Relaxed surfaces of CsLiNi12Sb2O18 (P-1)

Miller indices refer to the conventional cell with roughly a = 5.2 Å, b = 5.2 Å, c = 16.9 Å, alpha = 87.1°, beta = 87.1°, gamma = 120.0°. A slab's termination, or an adsorbate's site, needn't be the most stable one. Unless it was free, the lattice is the bulk crystal's, which may come from another functional.

A (001) slab (2 Cs, 2 Li, 24 Ni, 36 O and 4 Sb atoms), relaxed in r2SCAN+U:
68
Lattice="5.2087 0 0 0 9.0316 0 0 0 33.1613" pbc="T T F"
Cs 1.72 2.994 8.5
O 5.197 0.035 10.739
O 0.022 5.985 10.734
O 2.591 7.494 10.743
O 2.617 1.529 10.765
O 5.201 2.972 10.762
O 2.579 4.501 10.766
Sb 4.334 1.486 11.645
Sb 1.729 6.02 11.61
Ni 4.34 4.508 11.72
Ni 4.345 7.514 11.665
Ni 1.733 9.014 11.693
Ni 1.73 3.006 11.81
O 3.52 0.088 12.961
O 0.758 1.499 12.991
O 3.53 2.901 12.974
O 0.918 4.603 12.97
O 3.36 6.003 12.968
O 0.915 7.422 12.954
Ni 5.208 0.001 14.269
Ni 2.585 1.49 14.277
Ni 5.204 2.984 14.285
Ni 2.601 4.532 14.275
Ni 5.186 6.014 14.258
Ni 2.602 7.496 14.258
O 4.351 7.551 15.344
O 1.75 8.979 15.346
O 4.294 1.492 15.378
O 1.751 3.04 15.351
O 4.352 4.474 15.352
O 1.684 6.014 15.37
Li 0.857 1.495 16.581
Ni 3.461 3.003 16.583
Ni 0.857 4.51 16.583
Li 3.462 6.01 16.581
Ni 0.857 7.511 16.578
Ni 3.462 9.018 16.578
O 2.63 1.497 17.784
O 5.174 3.042 17.815
O 2.572 4.47 17.817
O 0.031 6.007 17.791
O 2.571 7.547 17.809
O 5.172 8.981 17.81
Ni 1.719 0.005 18.876
Ni 4.338 1.499 18.884
Ni 1.716 2.988 18.893
Ni 4.321 4.525 18.903
Ni 1.737 6.007 18.903
Ni 4.322 7.488 18.887
O 3.393 0.088 20.187
O 0.957 1.49 20.17
O 3.404 2.901 20.2
O 0.8 4.599 20.207
O 3.564 6.018 20.193
O 0.797 7.417 20.192
Ni 2.584 7.512 21.442
Ni 5.193 9.015 21.351
Sb 2.589 1.503 21.516
Ni 5.19 3.007 21.468
Ni 2.579 4.507 21.496
Sb 5.195 6.001 21.552
O 1.722 0.017 22.399
O 4.306 1.46 22.396
O 1.726 2.954 22.423
O 4.332 4.527 22.419
O 1.693 6.036 22.427
O 4.345 7.52 22.396
Cs 5.204 9.027 24.661

A (-123) slab (5 Cs, 5 Li, 60 Ni, 90 O and 10 Sb atoms), relaxed in r2SCAN+U:
170
Lattice="9.0242 0 0 3.0292 18.1653 0 0 0 29.5614" pbc="T T F"
O 5.985 3.239 7.564
O 9.046 3.246 7.57
Ni 1.369 2.25 8.449
Ni 4.643 2.24 8.449
Sb 7.515 2.494 8.411
O 6.14 0.954 8.889
O 8.894 0.954 8.894
O 3.007 1.107 8.922
O 4.334 8.817 9.208
Cs 2.712 6.429 9.329
Ni 4.502 17.733 9.359
Ni 7.544 17.65 9.363
Ni 10.543 17.712 9.42
O 5.976 16.496 9.7
O 3.036 16.434 9.764
O 9.067 16.457 9.754
Ni 4.534 15 10.136
Ni 10.534 14.988 10.146
Li 7.547 14.954 10.16
O 1.535 2.92 10.289
O 4.492 2.912 10.301
O 7.506 2.957 10.274
O 5.998 13.633 10.446
O 3.011 13.658 10.362
O 9.08 13.624 10.454
Ni 7.548 12.327 10.741
Ni 4.502 12.348 10.779
Ni 10.543 12.305 10.779
Ni 6.035 1.711 10.932
Sb 3.006 1.833 10.944
Ni 9.002 1.761 10.953
Sb 4.507 9.286 10.983
O 5.929 10.819 11.057
O 3.085 10.851 11.095
O 9.016 10.868 11.051
O 4.41 0.314 11.246
O 1.592 0.335 11.262
O 7.528 0.266 11.441
Ni 7.525 9.473 11.358
Ni 10.515 9.504 11.384
O 2.995 8.209 11.664
O 6.006 8.199 11.65
O 9.03 8.176 11.7
Ni 6.047 16.921 11.712
Ni 9.03 16.907 11.737
Ni 3.011 16.895 11.751
O 4.558 15.634 12.095
O 10.514 15.599 12.105
Cs 6.224 5.138 12.195
O 7.531 15.605 12.151
Ni 6.033 14.118 12.441
Ni 9.032 14.115 12.447
Li 3.002 14.095 12.457
O 7.51 12.684 12.726
O 3.002 2.1 12.847
O 4.549 12.694 12.788
O 10.523 12.669 12.782
O 6.041 2.069 12.908
O 8.996 2.065 12.934
Ni 3.052 11.327 13.094
Ni 5.999 11.313 13.096
Ni 9.015 11.345 13.09
Ni 1.504 0.833 13.42
Ni 4.508 0.875 13.448
O 4.514 9.828 13.357
Sb 7.512 0.942 13.482
O 7.61 9.777 13.452
O 10.436 9.766 13.462
Sb 9.031 8.226 13.643
Ni 3.041 8.319 13.647
Ni 5.982 8.358 13.653
O 2.934 17.579 13.716
O 9.128 17.597 13.719
O 6.039 17.531 13.867
O 1.486 7.092 14.142
O 7.538 7.094 14.109
Ni 4.518 15.988 14.098
Ni 7.522 15.972 14.121
Ni 10.554 16.001 14.128
O 4.525 7.038 14.166
O 5.991 14.65 14.441
O 9.065 14.667 14.448
O 3.026 14.644 14.487
Cs 1.502 4.093 14.781
Ni 4.515 13.179 14.784
Li 7.529 13.176 14.781
Ni 10.543 13.172 14.778
O 3.008 11.708 15.075
O 5.993 11.685 15.113
O 9.068 11.701 15.12
O 1.519 1.095 15.42
O 7.505 1.149 15.396
Ni 4.504 10.35 15.433
Ni 7.537 10.379 15.441
O 4.491 1.092 15.452
Ni 10.54 10.364 15.464
O 9.019 8.821 15.694
O 3.1 8.773 15.845
O 5.93 8.755 15.843
Ni 9.076 17.994 15.908
Ni 12.017 18.032 15.915
Sb 6.027 18.126 15.918
Sb 4.517 7.244 16.079
Ni 7.521 7.311 16.113
Ni 1.501 7.354 16.141
O 4.622 16.586 16.1
O 7.449 16.575 16.11
O 10.545 16.524 16.204
Ni 2.982 15.025 16.467
Ni 6.044 15.006 16.471
Ni 9.06 15.039 16.466
O 3.033 6.122 16.627
O 5.988 6.117 16.654
O 9.027 6.087 16.714
O 4.536 13.682 16.779
O 7.549 13.668 16.836
O 10.51 13.657 16.773
Ni 6.027 12.237 17.115
Ni 9.025 12.233 17.121
Li 3.032 12.257 17.105
Cs 5.805 3.048 17.367
O 7.527 10.747 17.411
O 10.501 10.718 17.466
O 4.544 10.753 17.456
Ni 6.029 9.445 17.824
Ni 9.011 9.431 17.85
Ni 3.023 9.457 17.81
O 2.999 0.011 17.861
O 3.04 18.142 17.897
O 9.052 18.153 17.911
O 4.501 7.921 18.121
Ni 4.543 16.848 18.178
Ni 7.534 16.878 18.203
O 1.413 7.851 18.299
O 7.619 7.872 18.316
O 2.949 15.501 18.466
O 6.042 15.484 18.511
O 9.13 15.533 18.505
Ni 3.027 6.425 18.608
Sb 9.023 6.354 18.617
Ni 5.994 6.476 18.629
Sb 10.552 17.066 18.578
Ni 4.515 14.047 18.782
Ni 7.51 14.024 18.821
Ni 10.556 14.003 18.782
O 5.978 12.728 19.108
O 9.06 12.718 19.116
O 3.023 12.693 19.2
O 4.523 5.23 19.288
O 1.47 5.267 19.272
O 7.537 5.274 19.26
Ni 4.524 11.364 19.415
Li 7.512 11.398 19.401
Ni 10.524 11.352 19.426
O 2.998 9.918 19.797
O 5.992 9.895 19.808
O 9.082 9.856 19.861
Ni 4.515 8.64 20.141
Cs 0.293 1.757 20.232
Ni 1.532 8.619 20.203
Ni 7.514 8.701 20.198
O 10.725 17.535 20.354
O 9.022 7.079 20.64
O 3.135 7.232 20.667
O 5.889 7.232 20.672
Ni 1.636 5.936 21.112
Ni 7.386 5.946 21.112
Sb 4.514 5.693 21.15
O 2.983 4.94 21.991
O 6.044 4.947 21.997

A (2-13) slab (5 Cs, 5 Li, 60 Ni, 90 O and 10 Sb atoms), relaxed in r2SCAN+U:
170
Lattice="9.0316 0 0 -3.0212 18.1658 0 0 0 29.5644" pbc="T T F"
O 2.997 3.227 7.561
O 6.053 3.244 7.576
Sb 4.524 2.482 8.416
Ni 1.65 2.248 8.455
Ni 7.397 2.243 8.453
O 3.145 0.947 8.9
O 5.89 0.953 8.897
O 0.009 1.104 8.929
O 1.297 8.785 9.192
Cs -0.402 6.429 9.364
Ni -1.505 17.731 9.365
Ni 1.498 17.662 9.417
Ni 4.499 17.733 9.367
O 3.062 16.469 9.747
O 6.012 16.472 9.728
O -0.068 16.468 9.75
Ni -1.51 15.007 10.143
Ni 4.499 15.006 10.142
Li 1.491 14.96 10.165
O 1.489 2.921 10.304
O 7.562 2.921 10.29
O 4.508 2.957 10.276
O 6.01 13.676 10.371
O -0.071 13.626 10.456
O 3.058 13.623 10.453
Ni -1.555 12.322 10.784
Ni 4.541 12.32 10.777
Ni 1.49 12.364 10.754
Ni 3.036 1.715 10.937
Sb 0.004 1.846 10.959
Ni 6.003 1.757 10.951
Sb 1.477 9.283 10.958
O 0.076 10.839 11.092
O 2.892 10.818 11.05
O 6.002 10.888 11.061
O 1.4 0.338 11.268
O 7.634 0.339 11.267
O 4.521 0.262 11.433
Ni -1.524 9.515 11.39
Ni 4.498 9.483 11.365
O -0.025 8.215 11.675
O 2.978 8.213 11.652
O 6.013 8.189 11.69
Ni 0.015 16.909 11.736
Ni 2.975 16.909 11.733
Ni 6.014 16.926 11.741
O -1.497 15.636 12.101
O 4.489 15.637 12.1
Cs 3.199 5.145 12.189
O 1.494 15.582 12.153
Ni -0.009 14.124 12.45
Ni 2.997 14.123 12.446
Li 6.012 14.109 12.453
O 1.495 12.716 12.749
O -1.471 12.667 12.786
O 4.451 12.662 12.779
O -0.005 2.115 12.862
O 3.046 2.076 12.911
O 5.997 2.069 12.929
Ni 0.039 11.322 13.112
Ni 2.945 11.316 13.099
Ni 6.005 11.362 13.087
Ni 7.528 0.839 13.424
Ni 1.509 0.885 13.45
O 1.491 9.844 13.397
Sb 4.515 0.945 13.486
O -1.617 9.772 13.465
O 4.596 9.771 13.452
Sb 6.011 8.231 13.636
Ni 0.02 8.329 13.658
Ni 2.962 8.366 13.658
O 0.074 17.605 13.716
O 2.911 17.599 13.715
O 6.02 17.526 13.861
O 4.52 7.098 14.108
O 7.489 7.099 14.139
Ni -1.54 15.992 14.101
Ni 1.497 15.994 14.141
Ni 4.534 15.989 14.099
O 1.505 7.042 14.164
O 3.051 14.673 14.443
O 6.012 14.625 14.475
O -0.058 14.675 14.451
Cs 7.521 4.097 14.782
Ni -1.514 13.181 14.785
Li 1.494 13.18 14.782
Ni 4.503 13.178 14.78
O -0.062 11.686 15.121
O 3.047 11.684 15.114
O 6.008 11.734 15.089
O 7.553 1.094 15.425
O 4.505 1.152 15.4
Ni 1.492 10.365 15.423
O 1.49 1.096 15.456
Ni -1.545 10.371 15.466
Ni 4.529 10.368 15.463
O 6.001 8.833 15.703
O 0.078 8.76 15.849
O 2.915 8.755 15.848
Ni 0.027 17.994 15.906
Ni 2.969 18.031 15.906
Sb 6.01 18.129 15.928
Sb 1.495 7.248 16.078
Ni 4.501 7.308 16.114
Ni 7.514 7.355 16.14
O -1.607 16.588 16.112
O 4.606 16.588 16.1
O 1.498 16.515 16.167
Ni 0.044 15.043 16.466
Ni 2.95 15.037 16.453
Ni 6.015 14.998 16.477
O 0.013 6.124 16.635
O 2.964 6.117 16.653
O 6.015 6.079 16.702
O 1.494 13.643 16.815
O -1.462 13.698 16.786
O 4.46 13.692 16.779
Ni -0.008 12.237 17.118
Ni 2.998 12.236 17.114
Li 6.009 12.25 17.111
Cs 2.811 3.048 17.375
O 1.495 10.777 17.411
O -1.5 10.722 17.464
O 4.486 10.723 17.463
Ni 2.974 9.45 17.828
Ni 6.007 9.434 17.823
Ni 0.014 9.451 17.831
O 9.029 0.005 17.874
O 0.011 18.147 17.912
O 3.014 18.144 17.889
O 1.489 7.932 18.132
Ni 4.513 16.845 18.174
Ni -1.509 16.877 18.2
O 4.61 7.855 18.297
O 7.408 7.854 18.298
O 0.097 15.541 18.514
O 2.913 15.521 18.473
O 6.018 15.472 18.503
Sb 6.006 6.347 18.605
Ni 0.007 6.436 18.613
Ni 2.974 6.478 18.627
Sb 1.512 17.077 18.606
Ni -1.552 14.039 18.787
Ni 1.499 13.995 18.81
Ni 4.544 14.037 18.78
O -0.069 12.736 19.112
O 3.06 12.734 19.108
O 6.011 12.684 19.194
O 1.502 5.237 19.288
O 4.521 5.273 19.261
O 7.48 5.273 19.274
Ni -1.51 11.354 19.422
Li 1.498 11.4 19.399
Ni 4.499 11.353 19.421
O -0.073 9.89 19.817
O 3.057 9.891 19.814
O 6.009 9.887 19.836
Ni 1.491 8.698 20.148
Cs 6.412 1.765 20.2
Ni 4.494 8.628 20.2
Ni 7.522 8.627 20.197
O 1.692 17.575 20.372
O 6.001 7.09 20.635
O 0.12 7.241 20.667
O 2.865 7.247 20.664
Sb 1.486 5.711 21.148
Ni 4.36 5.945 21.109
Ni 7.644 5.951 21.112
O -0.043 4.95 21.988
O 3.013 4.966 22.003

A (11-1) slab (5 Cs, 5 Li, 60 Ni, 90 O and 10 Sb atoms, net moment 2 μB), relaxed in r2SCAN+U with the first 81 atoms held:
170
Lattice="9.0243 0 0 -4.5042 17.3308 0 0 0 30.7552" pbc="T T F"
Ni -0.005 1.363 12.4
O 1.505 12.556 12.47
O -1.603 12.514 12.632
O 4.602 12.528 12.634
O 1.538 0.112 12.931
O 7.482 0.088 12.926
O 4.509 0.098 12.994
Sb 6.017 11.014 13.087
Ni -0.003 11.131 13.113
Ni 3.003 11.091 13.106
O 3.02 4.78 13.238
O -0.022 4.772 13.268
O 6.031 4.774 13.278
Ni -1.501 16.028 13.485
Ni 1.507 16.029 13.484
Li 4.515 16.029 13.485
O 1.491 9.946 13.732
O -1.521 9.953 13.692
O 4.532 9.954 13.701
Ni 1.507 3.635 13.864
Ni 4.513 3.595 13.857
Sb 7.518 3.713 13.883
O -2.972 14.638 14.043
O 0.001 14.629 13.975
O 2.972 14.614 14.038
O -0.092 2.198 14.335
O 6.113 2.213 14.337
O 3.005 2.171 14.5
Ni -1.495 13.353 14.595
Ni 1.491 13.356 14.602
Ni 4.516 13.364 14.57
Cs 4.51 7.038 14.747
Ni 1.49 0.722 14.898
Ni 4.504 0.711 14.923
Ni 7.529 0.72 14.891
O -3.01 11.904 14.994
O 0.087 11.877 15.158
O 2.907 11.863 15.156
O -1.536 16.768 15.45
O 1.544 16.792 15.455
O 4.515 16.777 15.518
Ni -1.512 10.44 15.63
Sb 1.502 10.363 15.611
Ni 4.507 10.48 15.636
O 1.517 4.123 15.802
O 4.488 4.121 15.792
O 7.529 4.129 15.762
Ni -3.007 15.378 16.008
Li 0.001 15.377 16.009
Ni 3.009 15.377 16.009
O 0.018 9.303 16.225
O 2.989 9.301 16.215
O 6 9.295 16.256
Ni -0.001 2.944 16.381
Ni 6.017 2.984 16.388
Sb 3.003 3.061 16.407
O 4.511 13.978 16.499
O -1.543 13.963 16.562
O 1.538 13.987 16.567
O 4.418 1.547 16.859
O 1.599 1.561 16.861
O 7.515 1.52 17.023
Ni -3.024 12.704 17.126
Ni 0.001 12.713 17.094
Ni 3.015 12.702 17.119
Cs -0.005 6.386 17.27
Ni -0.01 0.06 17.447
Ni 3.015 0.069 17.415
Ni 6 0.071 17.422
O 1.5 11.253 17.518
O -1.608 11.212 17.68
O 4.597 11.226 17.682
O -2.971 16.141 17.979
O 0 16.126 18.042
O 2.973 16.116 17.974
Sb 6.012 9.711 18.134
Ni -0.008 9.829 18.16
Ni 2.998 9.789 18.153
O -0.027 3.47 18.316
O 3.015 3.478 18.285
O 6.026 3.472 18.326
O 3.031 5.334 7.874
O -0.016 5.588 7.903
O 6.011 5.694 8.022
Ni 4.53 4.635 8.715
Ni 1.503 4.714 8.71
Sb 7.523 4.854 8.797
O 6.148 3.365 9.348
Cs 4.336 7.949 9.273
O -0.1 3.334 9.389
O 3.028 3.273 9.546
Ni 4.505 1.894 10.001
Ni 1.489 1.963 9.976
Ni 7.518 1.978 9.983
O 0.001 13.007 10.116
O 2.997 13.008 10.114
O -0.002 0.679 10.491
O 2.951 0.698 10.476
O 6.053 0.732 10.476
O 1.546 5.359 10.629
O 4.486 5.35 10.627
O 7.544 5.431 10.638
Sb 1.5 11.856 10.625
Ni -1.394 11.814 10.704
Ni 4.39 11.831 10.707
O 2.936 10.561 11.044
Li 0.024 16.65 11.045
Ni 3 16.648 11.042
Ni -2.994 16.651 11.046
O 0.07 10.576 11.085
O 6.002 10.798 11.093
Ni 0.002 4.234 11.309
Sb 3.014 4.319 11.339
Ni 6.035 4.274 11.317
O 4.542 15.323 11.51
O -1.581 15.291 11.58
O 1.549 15.347 11.588
O 4.44 2.844 11.845
O 1.585 2.854 11.854
O 7.525 2.822 11.981
Ni 0.002 14.125 11.955
Ni 3.027 14.094 12.006
Ni -3.039 14.106 12.13
Cs 0.063 7.632 12.223
Ni 3.022 1.358 12.407
Ni 6.002 1.361 12.406
Ni -1.503 14.758 18.526
Ni 1.496 14.763 18.514
Li 4.541 14.76 18.536
Ni 1.519 2.206 18.843
Ni 4.495 2.184 18.835
O -1.548 8.668 18.815
O 4.547 8.667 18.822
O 1.489 8.731 18.91
Sb 7.513 2.374 19
O -2.986 13.391 19.042
O -0.002 13.369 18.976
O 2.975 13.363 19.024
O 6.025 0.882 19.348
O -0.01 0.862 19.353
O 3.006 0.882 19.374
Ni -1.494 12.098 19.592
Ni 1.485 12.085 19.57
Ni 4.491 12.115 19.562
Cs 4.189 5.901 19.789
O 5.985 10.745 19.9
Ni 3.051 16.742 19.895
Ni -2.991 16.768 19.903
Ni -0.024 16.779 19.932
O -0.012 10.679 20.136
O 2.993 10.671 20.125
O -1.539 15.514 20.441
O 1.552 15.572 20.41
O 4.54 15.508 20.516
Ni -1.531 9.229 20.775
Ni 4.523 9.317 20.773
Sb 1.487 9.081 20.871
Ni 3.016 14.209 20.907
Li 0.076 14.262 20.895
Ni -2.988 14.139 20.962
O 3.076 8.14 21.331
O -0.072 8.125 21.351
O 1.54 12.921 21.433
O 4.527 12.75 21.52
O -1.616 12.663 21.57
Ni 5.994 11.307 21.878
Ni 2.931 11.612 21.93
Ni 0.062 11.668 21.92
O 6.003 9.428 22.094
O 1.486 10.406 22.379

A (11-1) slab (5 Cs, 5 Li, 60 Ni, 90 O and 10 Sb atoms, net moment 1.9 μB), relaxed in r2SCAN+U with the first 81 atoms held:
170
Lattice="9.0243 0 0 -4.5042 17.3308 0 0 0 30.7552" pbc="T T F"
Ni -0.005 1.363 12.4
O 1.505 12.556 12.47
O -1.603 12.514 12.632
O 4.602 12.528 12.634
O 1.538 0.112 12.931
O 7.482 0.088 12.926
O 4.509 0.098 12.994
Sb 6.017 11.014 13.087
Ni -0.003 11.131 13.113
Ni 3.003 11.091 13.106
O 3.02 4.78 13.238
O -0.022 4.772 13.268
O 6.031 4.774 13.278
Ni -1.501 16.028 13.485
Ni 1.507 16.029 13.484
Li 4.515 16.029 13.485
O 1.491 9.946 13.732
O -1.521 9.953 13.692
O 4.532 9.954 13.701
Ni 1.507 3.635 13.864
Ni 4.513 3.595 13.857
Sb 7.518 3.713 13.883
O -2.972 14.638 14.043
O 0.001 14.629 13.975
O 2.972 14.614 14.038
O -0.092 2.198 14.335
O 6.113 2.213 14.337
O 3.005 2.171 14.5
Ni -1.495 13.353 14.595
Ni 1.491 13.356 14.602
Ni 4.516 13.364 14.57
Cs 4.51 7.038 14.747
Ni 1.49 0.722 14.898
Ni 4.504 0.711 14.923
Ni 7.529 0.72 14.891
O -3.01 11.904 14.994
O 0.087 11.877 15.158
O 2.907 11.863 15.156
O -1.536 16.768 15.45
O 1.544 16.792 15.455
O 4.515 16.777 15.518
Ni -1.512 10.44 15.63
Sb 1.502 10.363 15.611
Ni 4.507 10.48 15.636
O 1.517 4.123 15.802
O 4.488 4.121 15.792
O 7.529 4.129 15.762
Ni -3.007 15.378 16.008
Li 0.001 15.377 16.009
Ni 3.009 15.377 16.009
O 0.018 9.303 16.225
O 2.989 9.301 16.215
O 6 9.295 16.256
Ni -0.001 2.944 16.381
Ni 6.017 2.984 16.388
Sb 3.003 3.061 16.407
O 4.511 13.978 16.499
O -1.543 13.963 16.562
O 1.538 13.987 16.567
O 4.418 1.547 16.859
O 1.599 1.561 16.861
O 7.515 1.52 17.023
Ni -3.024 12.704 17.126
Ni 0.001 12.713 17.094
Ni 3.015 12.702 17.119
Cs -0.005 6.386 17.27
Ni -0.01 0.06 17.447
Ni 3.015 0.069 17.415
Ni 6 0.071 17.422
O 1.5 11.253 17.518
O -1.608 11.212 17.68
O 4.597 11.226 17.682
O -2.971 16.141 17.979
O 0 16.126 18.042
O 2.973 16.116 17.974
Sb 6.012 9.711 18.134
Ni -0.008 9.829 18.16
Ni 2.998 9.789 18.153
O -0.027 3.47 18.316
O 3.015 3.478 18.285
O 6.026 3.472 18.326
O 3.036 5.372 7.884
O -0.014 5.587 7.904
O 6.011 5.677 8.009
Ni 4.526 4.627 8.714
Ni 1.512 4.722 8.709
Sb 7.524 4.849 8.793
Cs 4.258 7.916 9.175
O -0.102 3.328 9.389
O 6.147 3.358 9.353
O 3.027 3.272 9.547
Ni 4.507 1.896 10
Ni 1.489 1.965 9.974
Ni 7.518 1.975 9.983
O 0.001 13.008 10.116
O 2.998 13.008 10.114
O -0.002 0.677 10.493
O 2.951 0.698 10.476
O 6.052 0.729 10.477
O 4.487 5.35 10.626
O 1.545 5.358 10.632
O 7.544 5.426 10.635
Sb 1.501 11.856 10.625
Ni -1.394 11.814 10.703
Ni 4.389 11.828 10.706
O 2.935 10.561 11.046
Ni 3 16.648 11.042
Ni -2.993 16.652 11.044
Li 0.025 16.653 11.042
O 0.07 10.578 11.086
O 6.003 10.8 11.094
Ni 0.002 4.233 11.307
Sb 3.015 4.32 11.338
Ni 6.035 4.274 11.315
O 4.542 15.323 11.511
O -1.581 15.291 11.58
O 1.55 15.346 11.589
O 4.44 2.842 11.848
O 1.585 2.854 11.856
O 7.525 2.82 11.984
Ni 0.002 14.126 11.953
Ni 3.028 14.093 12.004
Ni -3.039 14.106 12.129
Cs 0.052 7.632 12.204
Ni 3.022 1.358 12.404
Ni 6.001 1.361 12.405
Ni -1.503 14.758 18.525
Ni 1.496 14.763 18.513
Li 4.541 14.761 18.532
Ni 1.519 2.206 18.842
Ni 4.495 2.184 18.834
O -1.548 8.669 18.818
O 4.547 8.668 18.824
O 1.489 8.731 18.912
Sb 7.513 2.372 18.995
O -2.986 13.391 19.043
O -0.002 13.368 18.977
O 2.975 13.363 19.025
O 6.027 0.883 19.349
O -0.011 0.863 19.354
O 3.006 0.881 19.376
Ni -1.494 12.098 19.592
Ni 1.485 12.085 19.57
Ni 4.491 12.116 19.561
Cs 4.185 5.9 19.778
O 5.985 10.745 19.902
Ni 3.05 16.742 19.894
Ni -2.991 16.769 19.902
Ni -0.024 16.78 19.932
O -0.013 10.679 20.138
O 2.992 10.671 20.128
O -1.539 15.514 20.44
O 1.551 15.572 20.409
O 4.54 15.508 20.516
Ni -1.527 9.229 20.775
Ni 4.524 9.318 20.773
Sb 1.489 9.084 20.872
Ni 3.016 14.21 20.906
Li 0.075 14.263 20.893
Ni -2.988 14.141 20.961
O 3.078 8.142 21.334
O -0.071 8.127 21.351
O 1.54 12.922 21.433
O 4.528 12.75 21.521
O -1.616 12.664 21.571
Ni 5.993 11.311 21.878
Ni 2.931 11.615 21.931
Ni 0.062 11.67 21.921
O 6.009 9.43 22.091
O 1.486 10.407 22.381

A (11-1) slab (5 Cs, 5 Li, 60 Ni, 90 O and 10 Sb atoms, net moment 3 μB), relaxed in r2SCAN+U with the first 97 atoms held:
170
Lattice="9.0243 0 0 -4.5042 17.3308 0 0 0 32.0171" pbc="T T F"
Ni -0.005 1.363 12.4
O 1.505 12.556 12.47
O -1.603 12.514 12.632
O 4.602 12.528 12.634
O 1.538 0.112 12.931
O 7.482 0.088 12.926
O 4.509 0.098 12.994
Sb 6.017 11.014 13.087
Ni -0.003 11.131 13.113
Ni 3.003 11.091 13.106
O 3.02 4.78 13.238
O -0.022 4.772 13.268
O 6.031 4.774 13.278
Ni -1.501 16.028 13.485
Ni 1.507 16.029 13.484
Li 4.515 16.029 13.485
O 1.491 9.946 13.732
O -1.521 9.953 13.692
O 4.532 9.954 13.701
Ni 1.507 3.635 13.864
Ni 4.513 3.595 13.857
Sb 7.518 3.713 13.883
O -2.972 14.638 14.043
O 0.001 14.629 13.975
O 2.972 14.614 14.038
O -0.092 2.198 14.335
O 6.113 2.213 14.337
O 3.005 2.171 14.5
Ni -1.495 13.353 14.595
Ni 1.491 13.356 14.602
Ni 4.516 13.364 14.57
Cs 4.51 7.038 14.747
Ni 1.49 0.722 14.898
Ni 4.504 0.711 14.923
Ni 7.529 0.72 14.891
O -3.01 11.904 14.994
O 0.087 11.877 15.158
O 2.907 11.863 15.156
O -1.536 16.768 15.45
O 1.544 16.792 15.455
O 4.515 16.777 15.518
Ni -1.512 10.44 15.63
Sb 1.502 10.363 15.611
Ni 4.507 10.48 15.636
O 1.517 4.123 15.802
O 4.488 4.121 15.792
O 7.529 4.129 15.762
Ni -3.007 15.378 16.008
Li 0.001 15.377 16.009
Ni 3.009 15.377 16.009
O 0.018 9.303 16.225
O 2.989 9.301 16.215
O 6 9.295 16.256
Ni -0.001 2.944 16.381
Ni 6.017 2.984 16.388
Sb 3.003 3.061 16.407
O 4.511 13.978 16.499
O -1.543 13.963 16.562
O 1.538 13.987 16.567
O 4.418 1.547 16.859
O 1.599 1.561 16.861
O 7.515 1.52 17.023
Ni -3.024 12.704 17.126
Ni 0.001 12.713 17.094
Ni 3.015 12.702 17.119
Cs -0.005 6.386 17.27
Ni -0.01 0.06 17.447
Ni 3.015 0.069 17.415
Ni 6 0.071 17.422
O 1.5 11.253 17.518
O -1.608 11.212 17.68
O 4.597 11.226 17.682
O -2.971 16.141 17.979
O 0 16.126 18.042
O 2.973 16.116 17.974
Sb 6.012 9.711 18.134
Ni -0.008 9.829 18.16
Ni 2.998 9.789 18.153
O -0.027 3.47 18.316
O 3.015 3.478 18.285
O 6.026 3.472 18.326
Ni -1.506 14.726 18.533
Ni 1.502 14.726 18.532
Li 4.51 14.726 18.532
O -1.526 8.65 18.739
O 4.527 8.652 18.749
O 1.486 8.644 18.779
Ni 1.502 2.333 18.911
Ni 4.509 2.293 18.904
Sb 7.513 2.41 18.93
O -0.004 13.327 19.023
O -2.977 13.336 19.091
O 2.967 13.312 19.086
O -0.097 0.896 19.383
O 6.108 0.91 19.385
O 3 0.868 19.547
Ni 4.511 12.061 19.617
Cs 4.288 7.404 6.843
O 3.042 5.242 7.766
O -0.019 5.476 7.838
O 6.037 5.491 7.861
Ni 4.513 4.546 8.706
Ni 1.531 4.635 8.67
Sb 7.535 4.745 8.763
O -0.109 3.255 9.384
O 6.156 3.293 9.37
O 3.026 3.215 9.565
Ni 4.503 1.843 10.024
Ni 1.492 1.913 9.994
Ni 7.516 1.906 9.997
O 0.003 0.626 10.511
O 2.945 0.644 10.491
O 6.05 0.671 10.491
O 1.526 5.311 10.603
O 4.496 5.307 10.591
O 7.548 5.387 10.585
Ni -2.995 16.575 11.074
Li -0.001 16.556 11.092
Ni 3.005 16.573 11.072
Ni 0.003 4.192 11.29
Sb 3.019 4.317 11.324
Ni 6.031 4.254 11.303
O 4.505 15.242 11.5
O -1.534 15.223 11.593
O 1.557 15.244 11.587
O 1.581 2.84 11.869
O 4.441 2.823 11.864
O 7.528 2.814 11.991
Ni -3.026 14.011 12.118
Ni 0.036 13.986 12.076
Ni 3.006 13.966 12.116
Cs -0.018 7.496 12.297
Ni 3.02 1.348 12.401
Ni 5.999 1.349 12.401
Ni -1.493 12.073 19.622
Ni 1.485 12.076 19.627
Ni 3.028 16.736 19.908
Ni -3.002 16.781 19.913
Cs 4.501 5.914 19.968
O 6.002 10.623 20.013
Ni -0.04 16.755 19.954
O 0.071 10.608 20.148
O 2.921 10.593 20.142
O -1.557 15.508 20.424
O 1.534 15.529 20.418
O 4.522 15.513 20.503
Sb 1.485 9.111 20.694
Ni -1.525 9.177 20.72
Ni 4.509 9.251 20.729
Ni -3.004 14.174 20.953
Li -0.001 14.172 20.956
Ni 2.994 14.171 20.952
O 0.013 8.118 21.416
O 2.985 8.127 21.405
O 5.981 8.065 21.427
O -1.545 12.76 21.522
O 1.555 12.776 21.532
O 4.501 12.807 21.5
Ni 3.016 11.514 22.032
Ni 6.017 11.522 22.029
Ni -0.01 11.561 22.014
O 1.488 10.2 22.459
O -1.624 10.146 22.611
O 4.611 10.185 22.622
Sb 6.006 8.668 23.27
Ni -0.033 8.811 23.321
Ni 3.004 8.82 23.325
O 4.502 7.947 24.135
O -1.528 7.951 24.159
O 1.487 8.304 24.237
